Relaxed point defects in Ti2CN (R-3m)

Each is one defect in a periodic cell, named by the atoms that it adds and removes. Nearby atoms may have rearranged, and its site needn't be the most stable one. Unless it was free, the lattice is the bulk crystal's, which may come from another functional.

One interstitial N atom (C16N17Ti32), relaxed in r2SCAN with the lattice free:
65
Lattice="-6.0811 -3.511 -4.9813 0 -7.0219 4.9813 -12.1623 -7.0219 4.9813" pbc="T T T"
Ti -12.161 -8.779 -1.215
Ti -7.735 -6.225 -1.248
N -6.08 -5.269 -1.156
C -13.678 -7.904 -0.004
C -10.644 -7.904 -0.004
C -7.608 -7.904 -0.006
C -9.126 -5.275 -0.006
C -6.08 -5.269 0.174
Ti -12.161 -12.257 1.233
Ti -16.694 -9.669 1.204
Ti -7.628 -9.669 1.204
Ti -13.665 -9.648 1.227
Ti -10.656 -9.648 1.227
Ti -12.161 -7.042 1.227
Ti -9.149 -7.041 1.233
Ti -6.08 -7.066 1.293
Ti -4.523 -4.37 1.293
N -16.592 -11.338 2.398
N -7.73 -11.338 2.398
N -12.161 -14.038 2.495
N -13.67 -11.404 2.483
N -10.652 -11.404 2.483
N -15.188 -8.774 2.483
N -12.161 -8.779 2.486
N -9.134 -8.774 2.483
N -6.08 -8.768 2.487
N -10.642 -6.161 2.483
N -7.607 -6.15 2.495
N -4.552 -6.15 2.495
N -3.049 -3.519 2.487
Ti -16.586 -13.246 3.733
Ti -13.647 -13.166 3.749
Ti -10.675 -13.166 3.749
Ti -15.196 -10.532 3.712
Ti -12.161 -10.52 3.739
Ti -9.125 -10.532 3.712
Ti -6.08 -10.378 3.733
Ti -13.669 -7.909 3.739
Ti -10.653 -7.909 3.739
Ti -7.619 -7.873 3.749
Ti -4.54 -7.873 3.749
Ti -9.105 -5.299 3.749
Ti -3.054 -5.299 3.749
C -16.713 -14.926 4.975
C -15.195 -12.296 4.975
C -12.161 -12.299 4.968
C -13.67 -9.651 4.98
C -10.651 -9.651 4.98
C -7.598 -9.649 4.975
C -4.562 -9.649 4.975
C -12.161 -7.037 4.98
C -9.113 -7.02 4.968
C -6.08 -7.02 4.977
C -3.047 -7.02 4.968
Ti -15.172 -14.063 6.214
Ti -13.657 -11.431 6.185
Ti -10.664 -11.431 6.185
Ti -12.161 -8.779 6.214
Ti -9.116 -8.75 6.185
Ti -3.043 -8.75 6.185
Ti -7.636 -11.392 6.274
N -12.161 -10.685 7.379
N -13.679 -13.183 7.464
N -9.11 -10.541 7.468
Ti -12.161 -12.296 8.693
